Relaxed structures from a DFT study of the 90° Shockley partial in GaSb (F-43m)

They can include metastable forms and reference structures, such as a clean host or a free molecule. Learned potentials proposed many of the starting structures, and made any amorphous part.

The stacking fault alone (6 Ga and 6 Sb atoms), relaxed in r2SCAN:
12
Lattice="3.7562 0 2.1686 2.5041 21.287 0 0 0 4.3373" pbc="T T T"
Ga 2.504 7.545 2.169
Sb 2.504 10.2 2.169
Ga 5.008 11.086 2.169
Sb 5.008 13.741 2.169
Ga 2.504 18.171 2.169
Sb 2.504 20.841 2.169
Ga 1.252 0.448 4.337
Sb 1.252 3.117 4.337
Ga 3.756 4.006 4.337
Sb 3.756 6.659 4.337
Ga 3.756 14.627 4.337
Sb 3.756 17.281 4.337

A clean dipole's atoms and cell (144 Ga and 144 Sb atoms), relaxed in r2SCAN:
288
Lattice="21.3558 -21.3114 -0.1548 23.6139 21.3114 -0.2007 0 0 8.6746" pbc="T T T"
Sb 39.855 3.06 -0.295
Ga 37.118 7.532 -0.286
Ga 32.091 11.171 -0.262
Ga 28.56 -13.693 -0.165
Sb 21.069 -11.1 -0.159
Sb 28.522 -11.051 -0.208
Sb 42.941 -0.464 -0.218
Sb 29.094 -0.428 -0.172
Ga 40.453 0.439 -0.162
Sb 31.977 3.115 -0.223
Sb 29.569 10.259 -0.231
Sb 24.495 13.76 -0.184
Ga 26.987 14.665 -0.188
Sb 26.872 17.322 -0.151
Sb 23.76 -18.2 -0.075
Ga 18.738 -17.306 -0.095
Sb 18.609 -14.65 -0.112
Sb 26.102 -14.636 -0.139
Ga 21.114 -13.758 -0.129
Sb 13.505 -11.082 -0.083
Ga 31.678 0.471 -0.134
Sb 19.436 17.212 -0.129
Ga 21.868 18.184 -0.149
Sb 8.482 -7.452 -0.026
Ga 11.002 -6.471 -0.034
Sb 10.998 -3.761 0.019
Ga 5.751 -3.075 0.049
Sb 9.703 3.205 0.058
Ga 4.872 4.021 0.068
Ga 2.79 0.459 0.179
Sb 5.333 -0.431 0.255
Ga 10.345 0.653 0.619
Ga 36.786 0.498 1.448
Ga 12.718 0.665 1.439
Sb 37.148 -4.168 1.731
Sb 34.708 -7.622 1.849
Ga 37.192 -6.8 1.785
Sb 17.771 -0.452 1.793
Sb 36.026 3.066 1.759
Sb 32.221 -11.045 1.885
Sb 27.295 -7.543 1.939
Ga 29.783 -6.677 1.903
Sb 22.474 -3.998 1.934
Sb 29.834 -4.036 1.908
Sb 14.872 -3.922 1.946
Ga 32.324 -3.249 1.919
Ga 39.542 -3.166 1.863
Ga 17.451 -3.097 1.933
Ga 24.986 -3.081 1.929
Sb 25.26 -0.429 1.909
Ga 20.311 0.428 1.878
Ga 27.774 0.499 1.922
Sb 20.613 3.078 1.924
Sb 28.112 3.143 1.922
Ga 15.745 4.027 1.933
Ga 23.121 3.994 1.931
Ga 30.666 4.026 1.919
Ga 38.545 3.991 1.859
Sb 23.24 6.652 1.947
Sb 30.768 6.691 1.919
Ga 18.3 7.519 1.946
Ga 25.744 7.564 1.943
Ga 33.305 7.568 1.866
Sb 18.326 10.16 1.948
Sb 33.342 10.251 1.903
Ga 28.295 11.129 1.947
Sb 22.365 -14.651 2.046
Ga 24.853 -13.755 2.025
Sb 17.302 -11.088 2.033
Sb 24.802 -11.1 1.988
Ga 19.819 -10.208 2.009
Ga 27.28 -10.188 1.961
Sb 19.847 -7.548 1.976
Ga 22.361 -6.656 1.959
Ga 14.806 -6.594 1.994
Sb 39.22 -0.501 1.959
Ga 44.021 0.455 2.004
Sb 13.26 3.229 1.968
Sb 15.813 6.667 1.976
Ga 10.89 7.643 2.024
Sb 25.788 10.225 1.957
Ga 13.369 11.059 1.998
Ga 20.806 11.053 1.971
Sb 20.776 13.699 1.992
Sb 28.275 13.794 1.972
Ga 23.238 14.642 1.989
Sb 23.119 17.299 2.021
Ga 25.589 18.209 2.028
Sb 20.006 -18.207 2.094
Ga 22.498 -17.304 2.085
Sb 14.827 -14.651 2.078
Ga 17.34 -13.754 2.056
Ga 12.246 -10.141 2.095
Sb 12.259 -7.44 2.118
Sb 32.71 -0.646 2.144
Ga 7.17 -6.599 2.155
Sb 7.087 -3.934 2.199
Ga 9.587 -2.945 2.233
Sb 6.104 3.118 2.242
Ga 8.519 4.113 2.213
Sb 8.43 6.746 2.158
Sb 1.593 -0.449 2.357
Ga 6.568 0.476 2.434
Sb 9.11 -0.341 2.718
Sb 35.362 -0.683 3.338
Sb 13.963 -0.327 3.688
Ga 35.874 -3.276 3.841
Ga 16.528 0.434 3.933
Ga 34.561 3.913 3.933
Ga 33.478 -6.832 4.046
Sb 34.58 6.611 3.998
Ga 37.116 7.519 4.046
Sb 28.503 -11.073 4.13
Ga 30.981 -10.206 4.065
Sb 30.973 -7.58 4.069
Sb 23.594 -7.549 4.129
Ga 18.594 -6.659 4.143
Ga 26.088 -6.636 4.111
Sb 33.465 -4.215 4.063
Sb 18.702 -3.997 4.105
Sb 26.19 -3.98 4.1
Ga 21.242 -3.11 4.102
Ga 28.687 -3.079 4.084
Ga 13.623 -2.953 4.11
Sb 21.546 -0.46 4.055
Sb 28.922 -0.425 4.108
Ga 24.079 0.461 4.097
Sb 16.899 3.082 4.09
Sb 24.354 3.113 4.101
Sb 31.94 3.086 4.056
Sb 39.825 3.096 4.066
Ga 19.395 3.966 4.092
Ga 26.882 4.023 4.104
Sb 19.509 6.622 4.114
Sb 26.997 6.686 4.111
Ga 21.999 7.526 4.119
Ga 14.609 7.576 4.149
Ga 29.522 7.583 4.101
Sb 22.042 10.18 4.137
Sb 29.569 10.256 4.114
Ga 17.101 11.02 4.122
Ga 24.528 11.101 4.128
Ga 32.09 11.171 4.087
Sb 17.08 13.649 4.098
Ga 19.528 14.588 4.149
Ga 26.991 14.663 4.146
Sb 18.602 -14.655 4.232
Sb 26.097 -14.642 4.196
Ga 21.11 -13.763 4.215
Ga 28.553 -13.709 4.172
Sb 21.067 -11.104 4.18
Ga 16.029 -10.199 4.202
Ga 23.568 -10.207 4.158
Sb 16.058 -7.523 4.166
Sb 42.774 -0.468 4.175
Ga 31.412 0.465 4.16
Ga 40.198 0.455 4.195
Ga 12.109 4.184 4.164
Sb 12.113 6.794 4.18
Sb 14.605 10.205 4.165
Sb 24.498 13.758 4.15
Sb 19.438 17.236 4.165
Sb 26.877 17.319 4.183
Ga 21.867 18.196 4.198
Sb 23.764 -18.202 4.256
Ga 18.734 -17.312 4.263
Sb 13.503 -11.091 4.257
Sb 8.481 -7.451 4.317
Ga 11 -6.47 4.304
Sb 10.995 -3.76 4.357
Ga 5.755 -3.077 4.383
Sb 9.701 3.207 4.396
Ga 4.873 4.018 4.401
Ga 2.837 0.465 4.505
Sb 5.362 -0.43 4.583
Ga 10.337 0.653 4.959
Ga 35.092 0.455 5.793
Ga 12.714 0.664 5.78
Sb 37.141 -4.18 6.003
Ga 37.183 -6.811 6.087
Sb 17.766 -0.452 6.124
Sb 35.794 3.026 6.108
Sb 32.219 -11.054 6.225
Sb 34.709 -7.647 6.212
Ga 29.799 -6.636 6.241
Sb 29.88 -3.983 6.246
Ga 39.583 -3.268 6.207
Ga 32.376 -3.139 6.21
Ga 20.302 0.43 6.202
Ga 38.439 3.863 6.219
Sb 38.373 6.572 6.222
Ga 33.329 7.529 6.204
Sb 33.35 10.227 6.239
Sb 24.813 -11.089 6.327
Ga 19.8 -10.23 6.346
Ga 27.292 -10.172 6.3
Sb 19.838 -7.563 6.313
Sb 27.311 -7.522 6.278
Ga 22.354 -6.665 6.296
Ga 14.805 -6.592 6.331
Sb 22.47 -4.004 6.274
Sb 14.871 -3.921 6.282
Ga 17.45 -3.097 6.269
Ga 24.982 -3.083 6.271
Sb 32.647 -0.478 6.283
Sb 25.292 -0.433 6.285
Ga 27.83 0.483 6.329
Ga 44.078 0.47 6.274
Sb 20.608 3.079 6.258
Sb 28.138 3.131 6.272
Sb 13.261 3.229 6.305
Ga 15.746 4.029 6.267
Ga 23.115 3.995 6.267
Ga 30.708 3.992 6.255
Sb 15.813 6.67 6.308
Sb 23.238 6.651 6.283
Sb 30.785 6.667 6.262
Ga 18.301 7.519 6.289
Ga 25.738 7.571 6.277
Sb 18.327 10.161 6.296
Sb 25.786 10.23 6.294
Ga 20.802 11.07 6.304
Ga 28.291 11.137 6.284
Sb 20.767 13.721 6.322
Sb 28.273 13.8 6.311
Ga 23.239 14.636 6.322
Sb 20.036 -18.197 6.426
Ga 22.52 -17.293 6.42
Sb 22.38 -14.641 6.383
Ga 17.291 -13.807 6.396
Ga 24.865 -13.744 6.363
Sb 17.279 -11.125 6.37
Ga 12.245 -10.14 6.43
Ga 10.887 7.636 6.365
Ga 13.369 11.039 6.352
Sb 23.123 17.29 6.354
Ga 25.592 18.204 6.358
Sb 12.258 -7.44 6.453
Ga 7.167 -6.592 6.494
Sb 7.084 -3.929 6.539
Sb 39.181 -0.657 6.471
Sb 8.426 6.74 6.498
Ga 9.585 -2.943 6.573
Sb 6.097 3.115 6.582
Ga 8.514 4.108 6.553
Sb 1.625 -0.45 6.653
Ga 6.557 0.473 6.783
Sb 9.104 -0.34 7.062
Sb 36.545 -0.676 7.696
Sb 13.971 -0.327 8.026
Ga 36.044 -3.258 8.193
Ga 16.537 0.435 8.272
Ga 34.577 3.928 8.333
Ga 31.004 -10.166 8.399
Sb 31.017 -7.526 8.401
Ga 33.514 -6.69 8.368
Ga 26.092 -6.631 8.447
Sb 18.699 -3.998 8.441
Sb 26.2 -3.973 8.436
Sb 33.545 -4.038 8.38
Ga 21.237 -3.111 8.439
Ga 28.701 -3.069 8.42
Ga 13.625 -2.953 8.447
Sb 21.517 -0.459 8.384
Ga 24.035 0.465 8.42
Sb 16.898 3.084 8.428
Sb 24.348 3.114 8.432
Ga 19.397 3.96 8.432
Ga 26.874 4.034 8.429
Sb 34.587 6.622 8.382
Sb 26.993 6.693 8.44
Ga 29.519 7.588 8.426
Sb 17.064 13.682 8.436
Ga 16.031 -10.196 8.537
Ga 23.569 -10.203 8.492
Sb 16.058 -7.521 8.501
Sb 23.597 -7.545 8.465
Ga 18.594 -6.659 8.479
Ga 12.11 4.182 8.501
Sb 19.512 6.616 8.453
Sb 12.115 6.791 8.518
Ga 22 7.528 8.455
Ga 14.615 7.563 8.489
Sb 14.613 10.189 8.508
Sb 22.041 10.184 8.469
Ga 17.095 11.046 8.459
Ga 24.528 11.101 8.468
Ga 19.534 14.572 8.509

A clean dipole's atoms and cell (144 Ga and 144 Sb atoms), relaxed in r2SCAN:
288
Lattice="21.4759 -21.3102 -0.0258 23.5304 21.3102 0.0208 0 0 8.6746" pbc="T T T"
Sb 23.815 -18.188 -0.019
Sb 26.151 -14.58 0.005
Ga 28.616 -13.666 0.049
Sb 21.134 -11.094 -0.014
Sb 28.586 -11.03 0.014
Ga 31.084 -10.193 -0.01
Ga 26.156 -6.624 -0.003
Sb 26.256 -3.966 -0.003
Ga 13.732 -3.05 0.018
Ga 28.758 -3.071 -0.005
Sb 42.935 -0.48 0.009
Sb 31.978 3.115 0.026
Ga 4.776 4.087 0.049
Ga 12.022 4.148 0.034
Sb 19.378 17.196 0.028
Ga 11.082 -6.544 0.067
Sb 29.13 -0.427 0.079
Ga 40.457 0.429 0.093
Ga 31.709 0.468 0.123
Sb 9.614 3.153 0.148
Sb 11.107 -3.853 0.164
Ga 10.454 0.669 0.824
Ga 36.81 0.487 1.703
Ga 12.744 0.667 1.817
Sb 37.205 -4.185 2.006
Sb 36.024 3.052 2.016
Sb 20.071 -18.213 2.144
Ga 22.552 -17.296 2.146
Sb 14.9 -14.67 2.142
Sb 22.428 -14.64 2.149
Ga 17.41 -13.767 2.145
Sb 17.371 -11.101 2.149
Sb 34.775 -7.645 2.128
Ga 37.258 -6.818 2.075
Ga 7.206 -6.593 2.143
Sb 7.091 -3.929 2.147
Ga 39.598 -3.181 2.144
Sb 1.597 -0.43 2.108
Ga 6.41 0.457 2.099
Ga 38.542 3.972 2.132
Ga 18.273 7.522 2.149
Ga 33.289 7.568 2.119
Sb 18.295 10.159 2.131
Sb 33.319 10.253 2.15
Ga 24.897 -13.695 2.154
Sb 24.856 -11.054 2.157
Sb 32.297 -11.088 2.161
Ga 12.326 -10.203 2.164
Ga 19.882 -10.207 2.153
Ga 27.346 -10.174 2.181
Sb 12.356 -7.521 2.197
Sb 19.91 -7.547 2.152
Sb 27.359 -7.531 2.169
Ga 14.893 -6.654 2.16
Ga 29.853 -6.683 2.154
Ga 22.419 -6.643 2.156
Sb 14.989 -3.991 2.166
Sb 22.526 -3.986 2.154
Sb 29.893 -4.041 2.157
Ga 32.382 -3.257 2.182
Ga 17.541 -3.12 2.158
Ga 25.036 -3.072 2.162
Sb 17.847 -0.471 2.161
Sb 39.244 -0.518 2.218
Sb 25.289 -0.42 2.15
Ga 20.366 0.435 2.174
Ga 27.801 0.502 2.168
Ga 44.05 0.451 2.193
Sb 6.012 3.132 2.187
Sb 20.603 3.086 2.161
Sb 28.113 3.148 2.161
Sb 13.257 3.237 2.168
Ga 15.736 4.041 2.165
Ga 23.112 4.002 2.165
Ga 30.664 4.029 2.165
Sb 8.364 6.743 2.236
Sb 15.784 6.672 2.168
Sb 23.217 6.659 2.162
Sb 30.753 6.697 2.158
Ga 10.844 7.588 2.193
Ga 25.722 7.571 2.165
Sb 25.758 10.231 2.164
Ga 13.319 11.032 2.161
Ga 20.776 11.057 2.163
Ga 28.264 11.138 2.164
Sb 20.744 13.702 2.166
Sb 28.232 13.801 2.171
Ga 23.209 14.653 2.169
Sb 23.093 17.309 2.178
Ga 25.57 18.234 2.181
Ga 9.587 -2.985 2.294
Ga 8.427 4.113 2.282
Sb 32.75 -0.65 2.403
Sb 8.885 -0.397 2.655
Sb 35.401 -0.694 3.603
Ga 35.931 -3.286 4.113
Sb 13.881 -0.352 4.094
Sb 5.164 -0.413 4.242
Ga 16.477 0.433 4.242
Ga 34.558 3.904 4.188
Sb 23.812 -18.177 4.31
Ga 18.808 -17.323 4.322
Sb 18.674 -14.665 4.317
Sb 26.139 -14.58 4.311
Ga 21.175 -13.759 4.322
Sb 13.577 -11.127 4.337
Sb 21.132 -11.099 4.322
Sb 28.57 -11.071 4.35
Ga 16.1 -10.231 4.324
Ga 23.626 -10.182 4.332
Ga 31.054 -10.219 4.324
Sb 16.137 -7.559 4.332
Sb 31.042 -7.591 4.324
Sb 23.653 -7.528 4.328
Sb 8.535 -7.441 4.314
Ga 33.547 -6.844 4.32
Ga 18.664 -6.671 4.328
Ga 26.149 -6.624 4.336
Ga 11.075 -6.549 4.341
Sb 33.522 -4.226 4.329
Sb 18.773 -4.011 4.332
Sb 26.243 -3.97 4.334
Ga 21.304 -3.105 4.33
Ga 28.743 -3.083 4.332
Ga 5.803 -3.021 4.335
Ga 13.686 -3.013 4.28
Sb 21.611 -0.456 4.326
Ga 2.689 0.481 4.306
Sb 16.869 3.076 4.33
Sb 24.356 3.125 4.335
Sb 31.939 3.085 4.304
Sb 39.822 3.075 4.337
Ga 19.374 3.963 4.328
Ga 26.883 4.033 4.342
Ga 4.78 4.097 4.323
Sb 19.479 6.619 4.321
Sb 34.566 6.604 4.253
Sb 26.983 6.697 4.336
Ga 14.534 7.517 4.34
Ga 21.972 7.528 4.333
Ga 37.107 7.489 4.332
Ga 29.506 7.593 4.338
Sb 14.547 10.158 4.332
Sb 22.012 10.181 4.333
Sb 29.544 10.269 4.337
Ga 17.045 10.99 4.301
Ga 24.499 11.109 4.334
Ga 32.064 11.177 4.33
Sb 17.029 13.623 4.26
Sb 24.466 13.765 4.338
Ga 19.478 14.574 4.319
Ga 26.958 14.681 4.346
Sb 19.386 17.226 4.318
Ga 21.817 18.193 4.348
Ga 28.618 -13.709 4.382
Sb 11.095 -3.857 4.36
Sb 42.828 -0.469 4.395
Sb 28.95 -0.426 4.356
Ga 40.24 0.439 4.443
Ga 24.13 0.471 4.35
Ga 31.439 0.46 4.413
Ga 12.045 4.018 4.378
Sb 12.043 6.67 4.358
Sb 26.846 17.334 4.361
Sb 9.558 3.175 4.479
Ga 8.873 0.674 5.163
Ga 35.115 0.447 6.054
Ga 6.593 0.693 6.171
Sb 37.206 -4.196 6.275
Ga 37.255 -6.827 6.375
Sb 17.792 -0.45 6.401
Ga 12.962 0.43 6.444
Ga 20.327 0.438 6.448
Sb 35.792 3.021 6.367
Sb 20.107 -18.198 6.484
Ga 22.583 -17.277 6.483
Sb 22.442 -14.627 6.491
Ga 17.363 -13.826 6.484
Ga 24.921 -13.716 6.497
Sb 17.352 -11.147 6.489
Sb 24.873 -11.064 6.498
Sb 32.297 -11.074 6.487
Ga 12.314 -10.164 6.498
Ga 19.866 -10.234 6.491
Ga 27.357 -10.162 6.513
Sb 34.78 -7.661 6.488
Sb 19.908 -7.568 6.494
Sb 12.32 -7.468 6.53
Sb 27.374 -7.514 6.503
Ga 14.867 -6.617 6.48
Ga 22.415 -6.649 6.496
Ga 29.868 -6.647 6.496
Ga 7.289 -6.464 6.48
Sb 22.531 -3.991 6.499
Sb 29.936 -3.992 6.497
Sb 14.929 -3.944 6.473
Sb 7.29 -3.756 6.483
Ga 39.647 -3.28 6.489
Ga 17.502 -3.1 6.483
Ga 25.04 -3.074 6.507
Ga 32.43 -3.148 6.474
Sb 32.673 -0.484 6.539
Sb 1.587 -0.443 6.497
Sb 25.329 -0.424 6.54
Ga 44.082 0.471 6.521
Sb 20.607 3.089 6.489
Sb 28.14 3.136 6.512
Sb 5.943 3.247 6.518
Ga 38.436 3.839 6.49
Ga 15.667 3.967 6.505
Ga 23.114 4.01 6.498
Ga 30.708 3.995 6.501
Sb 38.366 6.544 6.505
Sb 15.756 6.619 6.503
Sb 23.227 6.668 6.498
Sb 30.771 6.67 6.501
Ga 18.248 7.491 6.491
Ga 33.315 7.526 6.457
Ga 10.842 7.613 6.513
Ga 25.731 7.597 6.499
Sb 18.278 10.137 6.478
Sb 33.328 10.226 6.486
Sb 25.782 10.264 6.501
Ga 13.324 11.023 6.511
Ga 20.756 11.058 6.495
Ga 28.293 11.193 6.503
Sb 20.72 13.71 6.497
Sb 28.297 13.874 6.509
Ga 23.193 14.633 6.504
Sb 23.069 17.287 6.514
Ga 25.535 18.216 6.518
Ga 9.951 -2.968 6.615
Ga 27.864 0.486 6.581
Sb 13.179 3.105 6.562
Ga 8.407 4.133 6.631
Sb 8.369 6.761 6.6
Sb 39.21 -0.672 6.722
Sb 10.481 -0.369 6.966
Sb 36.574 -0.689 7.949
Sb 5.484 -0.33 8.44
Ga 36.103 -3.275 8.462
Ga 18.809 -17.311 8.637
Sb 16.128 -7.544 8.647
Ga 33.583 -6.705 8.642
Sb 33.604 -4.051 8.645
Sb 18.761 -4.002 8.648
Ga 5.84 -2.988 8.613
Sb 14.227 -0.428 8.594
Sb 21.527 -0.446 8.643
Ga 16.721 0.43 8.636
Ga 2.88 0.485 8.613
Ga 34.575 3.924 8.59
Sb 34.575 6.617 8.639
Ga 17.047 11.027 8.637
Sb 17.014 13.664 8.6
Sb 18.678 -14.658 8.651
Ga 21.176 -13.751 8.655
Sb 13.579 -11.116 8.657
Ga 16.101 -10.218 8.65
Ga 23.626 -10.177 8.659
Sb 23.657 -7.524 8.663
Sb 31.088 -7.547 8.658
Sb 8.54 -7.436 8.652
Ga 18.657 -6.664 8.654
Ga 21.29 -3.1 8.658
Ga 24.048 0.474 8.666
Sb 39.849 3.046 8.65
Sb 16.896 3.088 8.668
Sb 24.343 3.124 8.666
Ga 19.39 3.971 8.66
Ga 26.871 4.04 8.665
Sb 19.49 6.622 8.658
Sb 26.977 6.702 8.665
Sb 12.064 6.76 8.678
Ga 14.565 7.537 8.672
Ga 21.98 7.539 8.664
Ga 37.112 7.504 8.667
Ga 29.503 7.597 8.66
Sb 14.564 10.165 8.672
Sb 22.016 10.195 8.662
Sb 29.545 10.271 8.667
Ga 24.506 11.122 8.669
Ga 32.066 11.18 8.65
Sb 24.477 13.783 8.672
Ga 19.484 14.557 8.681
Ga 26.972 14.708 8.672
Sb 26.871 17.371 8.676
Ga 21.81 18.173 8.684
